Relaxed structures from a DFT study of Ag at the Σ9 (111)/(-1-15)[1-10] asymmetric tilt grain boundary in fcc Cu

They can include metastable forms and reference structures, such as a clean host or a free molecule. Learned potentials proposed many of the starting structures, and made any amorphous part.

A slab (1 Ag and 215 Cu atoms), relaxed in r2SCAN with the first 36 atoms held:
216
Lattice="7.5851 0 0 0 13.1378 0 0 0 36.36" pbc="T T F"
Cu 0.634 2.524 16.839
Cu 3.162 2.524 16.839
Cu 5.69 2.524 16.839
Cu 1.898 9.424 17.022
Cu 4.426 9.424 17.022
Cu 6.955 9.424 17.022
Cu 0.634 4.901 17.358
Cu 3.162 4.901 17.358
Cu 5.69 4.901 17.358
Cu 0.634 11.555 17.568
Cu 3.162 11.555 17.568
Cu 5.69 11.555 17.568
Cu 1.898 0.599 17.704
Cu 4.426 0.599 17.704
Cu 6.955 0.599 17.704
Cu 0.634 7.413 17.713
Cu 3.162 7.413 17.713
Cu 5.69 7.413 17.713
Cu 1.898 3.541 19.184
Cu 4.426 3.541 19.184
Cu 6.955 3.541 19.184
Cu 0.634 10.026 19.457
Cu 3.162 10.026 19.457
Cu 5.69 10.026 19.457
Cu 0.634 1.389 19.61
Cu 3.162 1.389 19.61
Cu 5.69 1.389 19.61
Cu 0.634 5.734 19.612
Cu 3.162 5.734 19.612
Cu 5.69 5.734 19.612
Cu 1.898 12.249 19.642
Cu 4.426 12.249 19.642
Cu 6.955 12.249 19.642
Cu 1.898 7.91 19.709
Cu 4.426 7.91 19.709
Cu 6.955 7.91 19.709
Ag 1.921 11.949 6.173
Cu 0.652 5.735 6.537
Cu 3.179 5.735 6.537
Cu 5.708 5.729 6.538
Cu 4.499 11.888 6.499
Cu 6.924 11.888 6.498
Cu 1.913 7.94 6.806
Cu 4.441 7.932 6.806
Cu 6.971 7.931 6.807
Cu 4.447 1.25 7.041
Cu 6.977 1.25 7.041
Cu 1.92 1.332 7.049
Cu 1.914 3.794 7.624
Cu 4.441 3.772 7.611
Cu 6.973 3.772 7.611
Cu 5.711 10.033 7.583
Cu 0.647 10.051 7.583
Cu 3.188 10.051 7.582
Cu 0.663 12.703 8.37
Cu 3.172 12.703 8.369
Cu 5.71 12.714 8.409
Cu 1.916 6.174 8.549
Cu 4.444 6.164 8.548
Cu 6.972 6.164 8.548
Cu 0.648 2.054 9.017
Cu 3.184 2.055 9.017
Cu 5.708 2.053 9.01
Cu 1.918 8.562 9.158
Cu 4.444 8.553 9.16
Cu 6.977 8.553 9.16
Cu 1.914 10.97 9.689
Cu 4.439 10.968 9.683
Cu 6.975 10.968 9.684
Cu 0.648 4.422 9.781
Cu 3.177 4.422 9.781
Cu 5.705 4.418 9.777
Cu 1.913 0.304 10.418
Cu 4.437 0.307 10.424
Cu 6.975 0.307 10.424
Cu 0.65 6.889 10.578
Cu 3.178 6.889 10.578
Cu 5.707 6.888 10.576
Cu 1.91 2.714 11.116
Cu 4.439 2.715 11.117
Cu 6.966 2.715 11.117
Cu 0.648 9.301 11.187
Cu 3.176 9.301 11.187
Cu 5.705 9.302 11.183
Cu 5.7 11.71 11.749
Cu 1.908 5.149 11.837
Cu 4.437 5.15 11.836
Cu 6.964 5.149 11.835
Cu 0.643 11.709 11.754
Cu 3.171 11.709 11.754
Cu 0.644 1.031 12.507
Cu 3.17 1.031 12.506
Cu 5.699 1.031 12.505
Cu 1.908 7.623 12.659
Cu 4.437 7.623 12.659
Cu 6.965 7.623 12.659
Cu 0.641 3.452 13.185
Cu 3.169 3.452 13.185
Cu 5.698 3.452 13.186
Cu 1.905 10.014 13.235
Cu 4.434 10.014 13.233
Cu 6.96 10.014 13.233
Cu 1.902 12.434 13.776
Cu 4.431 12.434 13.774
Cu 6.958 12.434 13.774
Cu 0.639 5.857 13.873
Cu 3.168 5.857 13.873
Cu 5.696 5.857 13.873
Cu 1.904 1.812 14.594
Cu 4.432 1.811 14.592
Cu 6.96 1.811 14.593
Cu 0.64 8.386 14.809
Cu 3.169 8.386 14.809
Cu 5.697 8.386 14.809
Cu 1.901 4.141 15.294
Cu 4.429 4.141 15.294
Cu 6.958 4.141 15.294
Cu 0.633 10.787 15.259
Cu 3.162 10.786 15.259
Cu 5.69 10.787 15.259
Cu 0.637 0.06 15.726
Cu 3.166 0.06 15.726
Cu 5.694 0.06 15.727
Cu 1.901 6.535 15.862
Cu 4.429 6.535 15.862
Cu 6.957 6.535 15.863
Cu 0.64 2.893 21.51
Cu 3.168 2.893 21.511
Cu 5.697 2.893 21.51
Cu 1.904 0.659 21.645
Cu 4.432 0.659 21.645
Cu 6.96 0.659 21.645
Cu 1.903 5.022 21.62
Cu 4.432 5.022 21.62
Cu 6.96 5.023 21.62
Cu 1.905 9.426 21.642
Cu 4.433 9.427 21.642
Cu 6.961 9.427 21.642
Cu 0.639 7.207 21.716
Cu 3.168 7.207 21.716
Cu 5.696 7.207 21.716
Cu 0.64 11.58 21.663
Cu 3.168 11.58 21.663
Cu 5.697 11.58 21.663
Cu 1.913 2.146 23.637
Cu 4.442 2.146 23.637
Cu 6.97 2.146 23.637
Cu 0.647 4.312 23.671
Cu 3.176 4.312 23.671
Cu 5.704 4.312 23.671
Cu 1.911 6.49 23.738
Cu 4.439 6.49 23.738
Cu 6.967 6.49 23.738
Cu 0.648 8.695 23.722
Cu 3.177 8.695 23.722
Cu 5.705 8.695 23.722
Cu 1.912 10.88 23.722
Cu 4.44 10.88 23.722
Cu 6.968 10.88 23.722
Cu 0.648 13.075 23.698
Cu 3.176 13.075 23.698
Cu 5.705 13.075 23.698
Cu 0.647 1.409 25.727
Cu 3.176 1.409 25.727
Cu 5.704 1.409 25.727
Cu 1.911 3.59 25.738
Cu 4.44 3.59 25.738
Cu 6.968 3.59 25.738
Cu 0.647 5.769 25.781
Cu 3.176 5.769 25.781
Cu 5.704 5.769 25.781
Cu 1.912 7.964 25.786
Cu 4.44 7.964 25.786
Cu 6.968 7.964 25.786
Cu 0.647 10.156 25.783
Cu 3.175 10.156 25.783
Cu 5.704 10.156 25.783
Cu 1.911 12.351 25.767
Cu 4.439 12.351 25.767
Cu 6.968 12.351 25.767
Cu 1.921 0.684 27.8
Cu 4.45 0.684 27.8
Cu 6.978 0.684 27.8
Cu 0.656 2.868 27.798
Cu 3.184 2.868 27.798
Cu 5.713 2.868 27.798
Cu 1.92 5.05 27.828
Cu 4.449 5.05 27.828
Cu 6.977 5.05 27.828
Cu 0.657 7.241 27.84
Cu 3.185 7.241 27.84
Cu 5.714 7.241 27.841
Cu 1.92 9.433 27.84
Cu 4.449 9.433 27.84
Cu 6.977 9.433 27.84
Cu 0.656 11.626 27.826
Cu 3.185 11.626 27.826
Cu 5.713 11.626 27.826
Cu 1.925 2.141 29.845
Cu 4.453 2.141 29.845
Cu 6.982 2.141 29.845
Cu 0.66 4.324 29.863
Cu 3.188 4.324 29.863
Cu 5.717 4.324 29.863
Cu 1.925 6.513 29.879
Cu 4.454 6.513 29.879
Cu 6.982 6.513 29.879
Cu 0.66 8.706 29.882
Cu 3.189 8.706 29.882
Cu 5.717 8.706 29.882
Cu 1.925 10.901 29.872
Cu 4.453 10.901 29.872
Cu 6.982 10.901 29.872
Cu 0.661 13.094 29.851
Cu 3.19 13.094 29.851
Cu 5.718 13.094 29.851

A slab (1 Ag and 215 Cu atoms), relaxed in r2SCAN with the first 36 atoms held:
216
Lattice="7.5851 0 0 0 13.1378 0 0 0 36.36" pbc="T T F"
Cu 0.634 2.524 16.839
Cu 3.162 2.524 16.839
Cu 5.69 2.524 16.839
Cu 1.898 9.424 17.022
Cu 4.426 9.424 17.022
Cu 6.955 9.424 17.022
Cu 0.634 4.901 17.358
Cu 3.162 4.901 17.358
Cu 5.69 4.901 17.358
Cu 0.634 11.555 17.568
Cu 3.162 11.555 17.568
Cu 5.69 11.555 17.568
Cu 1.898 0.599 17.704
Cu 4.426 0.599 17.704
Cu 6.955 0.599 17.704
Cu 0.634 7.413 17.713
Cu 3.162 7.413 17.713
Cu 5.69 7.413 17.713
Cu 1.898 3.541 19.184
Cu 4.426 3.541 19.184
Cu 6.955 3.541 19.184
Cu 0.634 10.026 19.457
Cu 3.162 10.026 19.457
Cu 5.69 10.026 19.457
Cu 0.634 1.389 19.61
Cu 3.162 1.389 19.61
Cu 5.69 1.389 19.61
Cu 0.634 5.734 19.612
Cu 3.162 5.734 19.612
Cu 5.69 5.734 19.612
Cu 1.898 12.249 19.642
Cu 4.426 12.249 19.642
Cu 6.955 12.249 19.642
Cu 1.898 7.91 19.709
Cu 4.426 7.91 19.709
Cu 6.955 7.91 19.709
Cu 0.65 5.745 6.533
Cu 3.183 5.744 6.534
Cu 5.709 5.73 6.536
Cu 1.918 11.809 6.486
Cu 4.445 11.892 6.493
Cu 6.977 11.892 6.493
Ag 1.922 1.33 6.728
Cu 1.914 7.941 6.807
Cu 4.446 7.934 6.809
Cu 6.968 7.934 6.809
Cu 4.501 1.248 7.046
Cu 6.925 1.247 7.046
Cu 1.915 3.84 7.637
Cu 4.442 3.77 7.608
Cu 6.973 3.77 7.607
Cu 0.645 10.036 7.585
Cu 3.192 10.036 7.585
Cu 5.711 10.05 7.58
Cu 0.658 12.702 8.379
Cu 3.177 12.702 8.379
Cu 5.71 12.686 8.4
Cu 4.445 6.162 8.548
Cu 6.973 6.163 8.548
Cu 1.917 6.184 8.552
Cu 0.655 2.051 8.999
Cu 3.178 2.051 8.999
Cu 5.709 2.053 9.024
Cu 1.919 8.56 9.165
Cu 4.449 8.551 9.162
Cu 6.973 8.551 9.162
Cu 1.915 10.97 9.686
Cu 4.44 10.962 9.691
Cu 6.974 10.962 9.691
Cu 0.648 4.42 9.78
Cu 3.179 4.42 9.78
Cu 5.706 4.418 9.777
Cu 1.914 0.307 10.417
Cu 4.438 0.306 10.421
Cu 6.975 0.306 10.421
Cu 0.649 6.887 10.581
Cu 3.179 6.888 10.581
Cu 5.707 6.884 10.579
Cu 1.911 2.711 11.108
Cu 4.437 2.713 11.115
Cu 6.97 2.713 11.115
Cu 0.648 9.3 11.188
Cu 3.176 9.3 11.188
Cu 5.705 9.299 11.188
Cu 1.908 5.147 11.836
Cu 4.437 5.147 11.836
Cu 6.964 5.147 11.836
Cu 0.644 11.709 11.754
Cu 3.171 11.709 11.754
Cu 5.7 11.709 11.751
Cu 0.644 1.03 12.506
Cu 3.17 1.03 12.506
Cu 5.7 1.03 12.503
Cu 1.909 7.622 12.661
Cu 4.438 7.622 12.661
Cu 6.965 7.622 12.661
Cu 0.642 3.45 13.184
Cu 3.169 3.45 13.184
Cu 5.698 3.45 13.184
Cu 1.905 10.013 13.235
Cu 4.433 10.013 13.235
Cu 6.961 10.013 13.235
Cu 1.902 12.434 13.776
Cu 4.431 12.434 13.775
Cu 6.959 12.434 13.775
Cu 0.639 5.855 13.873
Cu 3.168 5.855 13.873
Cu 5.696 5.855 13.873
Cu 1.904 1.811 14.594
Cu 4.432 1.81 14.592
Cu 6.961 1.81 14.592
Cu 0.64 8.386 14.81
Cu 3.168 8.386 14.81
Cu 5.697 8.386 14.811
Cu 1.901 4.141 15.294
Cu 4.43 4.14 15.293
Cu 6.958 4.14 15.294
Cu 0.633 10.786 15.259
Cu 3.162 10.786 15.259
Cu 5.69 10.787 15.259
Cu 0.638 0.059 15.727
Cu 3.167 0.059 15.727
Cu 5.695 0.06 15.727
Cu 1.901 6.534 15.862
Cu 4.429 6.534 15.862
Cu 6.957 6.534 15.862
Cu 0.64 2.893 21.511
Cu 3.168 2.893 21.511
Cu 5.697 2.893 21.511
Cu 1.904 0.659 21.645
Cu 4.432 0.659 21.645
Cu 6.96 0.659 21.645
Cu 1.903 5.022 21.62
Cu 4.432 5.022 21.62
Cu 6.96 5.023 21.62
Cu 1.905 9.426 21.642
Cu 4.433 9.426 21.642
Cu 6.962 9.426 21.642
Cu 0.639 7.207 21.716
Cu 3.168 7.207 21.716
Cu 5.696 7.207 21.716
Cu 0.64 11.579 21.663
Cu 3.168 11.58 21.663
Cu 5.697 11.58 21.663
Cu 1.913 2.146 23.637
Cu 4.442 2.146 23.637
Cu 6.97 2.146 23.637
Cu 0.647 4.312 23.671
Cu 3.176 4.312 23.671
Cu 5.704 4.312 23.671
Cu 1.911 6.49 23.738
Cu 4.439 6.49 23.738
Cu 6.968 6.49 23.738
Cu 0.648 8.695 23.722
Cu 3.177 8.695 23.722
Cu 5.705 8.695 23.722
Cu 1.912 10.88 23.722
Cu 4.44 10.88 23.722
Cu 6.968 10.88 23.722
Cu 0.648 13.075 23.698
Cu 3.176 13.075 23.698
Cu 5.705 13.075 23.698
Cu 0.648 1.409 25.727
Cu 3.176 1.409 25.727
Cu 5.704 1.409 25.727
Cu 1.912 3.59 25.738
Cu 4.44 3.59 25.738
Cu 6.968 3.59 25.738
Cu 0.647 5.769 25.782
Cu 3.176 5.769 25.782
Cu 5.704 5.769 25.782
Cu 1.912 7.963 25.786
Cu 4.44 7.963 25.786
Cu 6.969 7.964 25.786
Cu 0.647 10.156 25.783
Cu 3.176 10.156 25.783
Cu 5.704 10.156 25.783
Cu 1.911 12.35 25.767
Cu 4.44 12.35 25.767
Cu 6.968 12.35 25.767
Cu 1.921 0.684 27.8
Cu 4.45 0.684 27.8
Cu 6.978 0.684 27.8
Cu 0.656 2.868 27.798
Cu 3.185 2.868 27.798
Cu 5.713 2.868 27.798
Cu 1.921 5.05 27.828
Cu 4.449 5.05 27.828
Cu 6.977 5.05 27.828
Cu 0.657 7.241 27.841
Cu 3.186 7.241 27.841
Cu 5.714 7.241 27.841
Cu 1.92 9.432 27.84
Cu 4.449 9.432 27.84
Cu 6.977 9.432 27.84
Cu 0.657 11.625 27.826
Cu 3.185 11.625 27.826
Cu 5.713 11.625 27.826
Cu 1.925 2.141 29.846
Cu 4.454 2.141 29.846
Cu 6.982 2.141 29.846
Cu 0.66 4.323 29.863
Cu 3.189 4.323 29.863
Cu 5.717 4.323 29.863
Cu 1.925 6.513 29.88
Cu 4.454 6.513 29.88
Cu 6.982 6.513 29.88
Cu 0.661 8.706 29.882
Cu 3.189 8.706 29.882
Cu 5.717 8.706 29.882
Cu 1.925 10.901 29.872
Cu 4.453 10.901 29.872
Cu 6.982 10.901 29.872
Cu 0.661 13.094 29.851
Cu 3.19 13.094 29.851
Cu 5.718 13.094 29.851

A slab (1 Ag and 215 Cu atoms), relaxed in r2SCAN with the first 36 atoms held:
216
Lattice="7.5851 0 0 0 13.1378 0 0 0 36.36" pbc="T T F"
Cu 0.634 2.524 16.839
Cu 3.162 2.524 16.839
Cu 5.69 2.524 16.839
Cu 1.898 9.424 17.022
Cu 4.426 9.424 17.022
Cu 6.955 9.424 17.022
Cu 0.634 4.901 17.358
Cu 3.162 4.901 17.358
Cu 5.69 4.901 17.358
Cu 0.634 11.555 17.568
Cu 3.162 11.555 17.568
Cu 5.69 11.555 17.568
Cu 1.898 0.599 17.704
Cu 4.426 0.599 17.704
Cu 6.955 0.599 17.704
Cu 0.634 7.413 17.713
Cu 3.162 7.413 17.713
Cu 5.69 7.413 17.713
Cu 1.898 3.541 19.184
Cu 4.426 3.541 19.184
Cu 6.955 3.541 19.184
Cu 0.634 10.026 19.457
Cu 3.162 10.026 19.457
Cu 5.69 10.026 19.457
Cu 0.634 1.389 19.61
Cu 3.162 1.389 19.61
Cu 5.69 1.389 19.61
Cu 0.634 5.734 19.612
Cu 3.162 5.734 19.612
Cu 5.69 5.734 19.612
Cu 1.898 12.249 19.642
Cu 4.426 12.249 19.642
Cu 6.955 12.249 19.642
Cu 1.898 7.91 19.709
Cu 4.426 7.91 19.709
Cu 6.955 7.91 19.709
Cu 0.651 5.728 6.534
Cu 3.179 5.728 6.534
Cu 5.708 5.728 6.534
Cu 1.917 11.899 6.499
Cu 4.445 11.899 6.499
Cu 6.974 11.899 6.499
Cu 1.913 7.932 6.803
Cu 4.441 7.932 6.803
Cu 6.969 7.932 6.803
Cu 1.919 1.253 7.045
Cu 4.447 1.253 7.045
Cu 6.975 1.253 7.045
Cu 1.914 3.771 7.611
Cu 4.442 3.771 7.611
Cu 6.97 3.771 7.611
Cu 0.653 10.051 7.572
Cu 3.182 10.05 7.571
Cu 5.71 10.051 7.572
Cu 0.652 12.705 8.396
Cu 3.18 12.705 8.396
Cu 5.709 12.705 8.396
Cu 1.915 6.164 8.544
Cu 4.444 6.164 8.544
Cu 6.972 6.164 8.544
Cu 0.651 2.051 9.013
Cu 3.179 2.051 9.013
Cu 5.708 2.051 9.013
Cu 1.918 8.556 9.152
Cu 4.446 8.556 9.152
Cu 6.974 8.556 9.152
Cu 1.913 10.964 9.687
Cu 4.442 10.964 9.686
Cu 6.97 10.964 9.687
Cu 0.648 4.418 9.775
Cu 3.177 4.418 9.775
Cu 5.705 4.418 9.775
Cu 1.913 0.307 10.429
Cu 4.441 0.307 10.429
Cu 6.969 0.307 10.429
Cu 0.649 6.886 10.573
Cu 3.178 6.886 10.573
Cu 5.706 6.886 10.573
Cu 1.91 2.714 11.116
Cu 4.438 2.714 11.116
Cu 6.966 2.714 11.116
Cu 0.647 9.298 11.182
Cu 3.176 9.298 11.182
Cu 5.704 9.298 11.182
Cu 1.907 5.148 11.833
Cu 4.436 5.148 11.833
Cu 6.964 5.148 11.833
Cu 0.642 11.706 11.752
Cu 3.171 11.706 11.752
Cu 5.699 11.706 11.752
Cu 0.642 1.031 12.51
Cu 3.171 1.031 12.51
Cu 5.699 1.032 12.51
Cu 1.908 7.621 12.655
Cu 4.436 7.621 12.655
Cu 6.965 7.621 12.655
Cu 0.641 3.452 13.185
Cu 3.169 3.452 13.185
Cu 5.697 3.452 13.185
Cu 1.904 10.011 13.232
Cu 4.432 10.011 13.232
Cu 6.961 10.011 13.232
Cu 1.902 12.432 13.774
Cu 4.43 12.432 13.774
Cu 6.958 12.432 13.774
Cu 0.639 5.856 13.872
Cu 3.168 5.856 13.872
Cu 5.696 5.856 13.872
Cu 1.904 1.812 14.595
Cu 4.432 1.812 14.595
Cu 6.96 1.812 14.595
Cu 0.64 8.385 14.807
Cu 3.168 8.385 14.807
Cu 5.697 8.385 14.807
Cu 1.901 4.142 15.294
Cu 4.429 4.142 15.294
Cu 6.958 4.142 15.294
Cu 0.632 10.785 15.258
Cu 3.161 10.785 15.258
Cu 5.689 10.785 15.258
Cu 0.638 0.058 15.726
Cu 3.166 0.058 15.726
Cu 5.694 0.058 15.726
Cu 1.901 6.535 15.861
Cu 4.429 6.535 15.861
Cu 6.957 6.535 15.862
Cu 0.64 2.894 21.509
Cu 3.168 2.893 21.508
Cu 5.697 2.893 21.508
Cu 1.903 0.658 21.643
Cu 4.432 0.658 21.643
Cu 6.96 0.658 21.643
Cu 1.903 5.023 21.621
Cu 4.431 5.023 21.62
Cu 6.96 5.024 21.62
Cu 1.904 9.424 21.645
Cu 4.433 9.423 21.645
Cu 6.962 9.424 21.645
Cu 0.639 7.207 21.719
Cu 3.167 7.206 21.718
Cu 5.696 7.206 21.717
Cu 0.64 11.577 21.662
Cu 3.168 11.576 21.663
Cu 5.696 11.577 21.662
Cu 1.912 2.146 23.632
Cu 4.441 2.145 23.632
Cu 6.969 2.146 23.632
Cu 0.647 4.313 23.67
Cu 3.175 4.311 23.669
Cu 5.704 4.311 23.669
Cu 1.91 6.491 23.744
Cu 4.439 6.488 23.74
Cu 6.967 6.491 23.743
Cu 0.648 8.693 23.732
Cu 3.175 8.691 23.728
Cu 5.705 8.691 23.727
Cu 1.91 10.876 23.724
Cu 4.439 10.875 23.723
Cu 6.969 10.876 23.724
Cu 0.647 13.073 23.694
Cu 3.175 13.072 23.693
Cu 5.704 13.072 23.693
Cu 0.647 1.407 25.72
Cu 3.175 1.406 25.718
Cu 5.704 1.407 25.718
Cu 1.911 3.589 25.733
Cu 4.439 3.589 25.733
Cu 6.968 3.589 25.733
Cu 0.647 5.77 25.787
Cu 3.175 5.768 25.783
Cu 5.703 5.767 25.783
Cu 1.909 7.962 25.803
Cu 4.439 7.959 25.79
Cu 6.969 7.962 25.803
Cu 0.646 10.152 25.796
Cu 3.172 10.152 25.786
Cu 5.705 10.152 25.785
Cu 1.909 12.348 25.763
Cu 4.439 12.348 25.759
Cu 6.969 12.348 25.763
Cu 1.92 0.682 27.793
Cu 4.449 0.684 27.788
Cu 6.978 0.682 27.792
Cu 0.655 2.862 27.791
Cu 3.183 2.862 27.79
Cu 5.712 2.862 27.79
Cu 1.92 5.041 27.824
Cu 4.448 5.045 27.826
Cu 6.976 5.041 27.824
Cu 3.184 7.238 27.849
Cu 5.714 7.237 27.849
Cu 4.448 9.434 27.833
Cu 0.656 11.626 27.829
Cu 3.186 11.629 27.817
Cu 5.711 11.629 27.817
Cu 0.656 7.236 27.868
Cu 1.919 9.434 27.862
Cu 6.977 9.434 27.862
Cu 1.924 2.138 29.842
Cu 4.452 2.137 29.84
Cu 6.98 2.138 29.841
Cu 0.66 13.112 29.849
Cu 3.195 13.112 29.845
Cu 5.71 13.112 29.846
Cu 0.659 4.301 29.86
Cu 3.193 4.298 29.863
Cu 5.71 4.298 29.862
Cu 1.952 6.449 29.888
Cu 6.953 6.449 29.888
Cu 4.452 6.49 29.885
Cu 3.233 8.703 29.886
Cu 5.671 8.702 29.886
Cu 4.452 10.916 29.866
Cu 1.951 10.961 29.875
Cu 6.954 10.961 29.875
Ag 0.66 8.706 30.19

A slab (1 Ag and 216 Cu atoms), relaxed in r2SCAN with the first 36 atoms held:
217
Lattice="7.5851 0 0 0 13.1378 0 0 0 36.36" pbc="T T F"
Cu 0.634 2.524 16.839
Cu 3.162 2.524 16.839
Cu 5.69 2.524 16.839
Cu 1.898 9.424 17.022
Cu 4.426 9.424 17.022
Cu 6.955 9.424 17.022
Cu 0.634 4.901 17.358
Cu 3.162 4.901 17.358
Cu 5.69 4.901 17.358
Cu 0.634 11.555 17.568
Cu 3.162 11.555 17.568
Cu 5.69 11.555 17.568
Cu 1.898 0.599 17.704
Cu 4.426 0.599 17.704
Cu 6.955 0.599 17.704
Cu 0.634 7.413 17.713
Cu 3.162 7.413 17.713
Cu 5.69 7.413 17.713
Cu 1.898 3.541 19.184
Cu 4.426 3.541 19.184
Cu 6.955 3.541 19.184
Cu 0.634 10.026 19.457
Cu 3.162 10.026 19.457
Cu 5.69 10.026 19.457
Cu 0.634 1.389 19.61
Cu 3.162 1.389 19.61
Cu 5.69 1.389 19.61
Cu 0.634 5.734 19.612
Cu 3.162 5.734 19.612
Cu 5.69 5.734 19.612
Cu 1.898 12.249 19.642
Cu 4.426 12.249 19.642
Cu 6.955 12.249 19.642
Cu 1.898 7.91 19.709
Cu 4.426 7.91 19.709
Cu 6.955 7.91 19.709
Ag 0.651 3.121 5.566
Cu 0.652 5.688 6.505
Cu 3.178 5.715 6.52
Cu 5.71 5.715 6.521
Cu 1.916 11.895 6.499
Cu 4.445 11.899 6.504
Cu 6.975 11.895 6.499
Cu 1.909 7.918 6.804
Cu 4.442 7.92 6.799
Cu 6.974 7.918 6.804
Cu 1.919 1.261 7.009
Cu 4.446 1.255 7.048
Cu 6.973 1.261 7.008
Cu 4.444 3.766 7.627
Cu 0.653 10.047 7.568
Cu 3.182 10.044 7.567
Cu 5.71 10.044 7.567
Cu 1.953 3.784 7.66
Cu 6.935 3.784 7.661
Cu 0.652 12.711 8.394
Cu 3.174 12.714 8.391
Cu 5.715 12.714 8.391
Cu 1.912 6.17 8.545
Cu 4.444 6.158 8.536
Cu 6.977 6.17 8.544
Cu 0.651 2.035 9.041
Cu 3.18 2.038 9.027
Cu 5.707 2.038 9.027
Cu 4.446 8.552 9.149
Cu 1.918 8.557 9.151
Cu 6.974 8.556 9.151
Cu 1.915 10.964 9.683
Cu 4.442 10.967 9.679
Cu 6.969 10.963 9.683
Cu 0.649 4.421 9.788
Cu 3.176 4.418 9.781
Cu 5.708 4.418 9.781
Cu 1.914 0.301 10.431
Cu 4.441 0.299 10.434
Cu 6.968 0.301 10.431
Cu 0.65 6.89 10.577
Cu 3.181 6.887 10.573
Cu 5.704 6.887 10.573
Cu 1.913 2.715 11.125
Cu 4.438 2.713 11.128
Cu 6.964 2.715 11.125
Cu 0.647 9.299 11.181
Cu 3.176 9.297 11.18
Cu 5.703 9.297 11.18
Cu 4.436 5.147 11.832
Cu 1.908 5.152 11.84
Cu 6.964 5.152 11.84
Cu 0.642 11.704 11.751
Cu 3.17 11.702 11.752
Cu 5.699 11.702 11.752
Cu 0.642 1.03 12.509
Cu 3.17 1.029 12.511
Cu 5.699 1.029 12.511
Cu 1.909 7.622 12.656
Cu 4.437 7.622 12.657
Cu 6.964 7.622 12.657
Cu 0.641 3.453 13.186
Cu 3.169 3.454 13.191
Cu 5.698 3.454 13.191
Cu 1.904 10.011 13.232
Cu 4.432 10.011 13.232
Cu 6.961 10.01 13.232
Cu 1.901 12.431 13.775
Cu 4.43 12.431 13.774
Cu 6.959 12.431 13.775
Cu 0.64 5.859 13.876
Cu 3.169 5.858 13.874
Cu 5.695 5.858 13.874
Cu 1.903 1.811 14.596
Cu 4.432 1.811 14.595
Cu 6.961 1.811 14.596
Cu 0.64 8.385 14.808
Cu 3.168 8.385 14.808
Cu 5.697 8.385 14.808
Cu 1.901 4.142 15.295
Cu 4.43 4.142 15.297
Cu 6.959 4.142 15.295
Cu 0.632 10.784 15.259
Cu 3.161 10.784 15.259
Cu 5.689 10.785 15.258
Cu 0.638 0.058 15.726
Cu 3.166 0.058 15.726
Cu 5.694 0.058 15.726
Cu 1.901 6.535 15.863
Cu 4.429 6.535 15.863
Cu 6.957 6.535 15.863
Cu 0.64 2.892 21.51
Cu 3.168 2.892 21.51
Cu 5.696 2.892 21.51
Cu 1.904 0.658 21.645
Cu 4.432 0.658 21.645
Cu 6.96 0.658 21.645
Cu 1.903 5.021 21.62
Cu 4.432 5.022 21.62
Cu 6.96 5.021 21.62
Cu 1.904 9.425 21.642
Cu 4.433 9.425 21.642
Cu 6.961 9.426 21.642
Cu 0.639 7.206 21.715
Cu 3.167 7.206 21.715
Cu 5.696 7.206 21.715
Cu 0.64 11.579 21.662
Cu 3.168 11.579 21.662
Cu 5.696 11.579 21.662
Cu 1.913 2.144 23.636
Cu 4.441 2.144 23.636
Cu 6.97 2.144 23.636
Cu 0.647 4.31 23.67
Cu 3.176 4.31 23.67
Cu 5.704 4.31 23.67
Cu 1.911 6.489 23.737
Cu 4.439 6.489 23.737
Cu 6.967 6.489 23.737
Cu 0.648 8.694 23.721
Cu 3.177 8.694 23.721
Cu 5.705 8.694 23.721
Cu 1.912 10.879 23.721
Cu 4.44 10.879 23.721
Cu 6.968 10.879 23.721
Cu 0.648 13.073 23.697
Cu 3.176 13.073 23.697
Cu 5.704 13.073 23.697
Cu 0.648 1.407 25.725
Cu 3.176 1.407 25.726
Cu 5.704 1.407 25.726
Cu 1.911 3.589 25.737
Cu 4.44 3.589 25.737
Cu 6.968 3.589 25.737
Cu 0.647 5.767 25.78
Cu 3.176 5.767 25.78
Cu 5.704 5.767 25.78
Cu 1.912 7.962 25.784
Cu 4.44 7.962 25.785
Cu 6.969 7.962 25.785
Cu 0.647 10.154 25.782
Cu 3.176 10.154 25.782
Cu 5.704 10.154 25.782
Cu 1.911 12.349 25.766
Cu 4.439 12.349 25.766
Cu 6.968 12.349 25.766
Cu 1.921 0.682 27.799
Cu 4.45 0.682 27.799
Cu 6.978 0.682 27.799
Cu 0.656 2.867 27.797
Cu 3.184 2.867 27.797
Cu 5.713 2.867 27.797
Cu 1.92 5.048 27.826
Cu 4.449 5.048 27.826
Cu 6.977 5.048 27.826
Cu 0.657 7.239 27.839
Cu 3.185 7.239 27.839
Cu 5.714 7.239 27.839
Cu 1.92 9.431 27.838
Cu 4.449 9.431 27.838
Cu 6.977 9.431 27.838
Cu 0.657 11.624 27.825
Cu 3.185 11.624 27.825
Cu 5.713 11.624 27.825
Cu 1.925 2.139 29.843
Cu 4.453 2.139 29.843
Cu 6.982 2.139 29.843
Cu 0.661 13.092 29.849
Cu 3.19 13.092 29.848
Cu 5.718 13.092 29.849
Cu 0.66 4.321 29.86
Cu 3.188 4.321 29.861
Cu 5.717 4.321 29.861
Cu 1.925 6.511 29.877
Cu 4.453 6.511 29.877
Cu 6.982 6.511 29.877
Cu 0.66 8.704 29.879
Cu 3.189 8.704 29.88
Cu 5.717 8.704 29.88
Cu 1.925 10.899 29.869
Cu 4.453 10.899 29.869
Cu 6.982 10.899 29.869
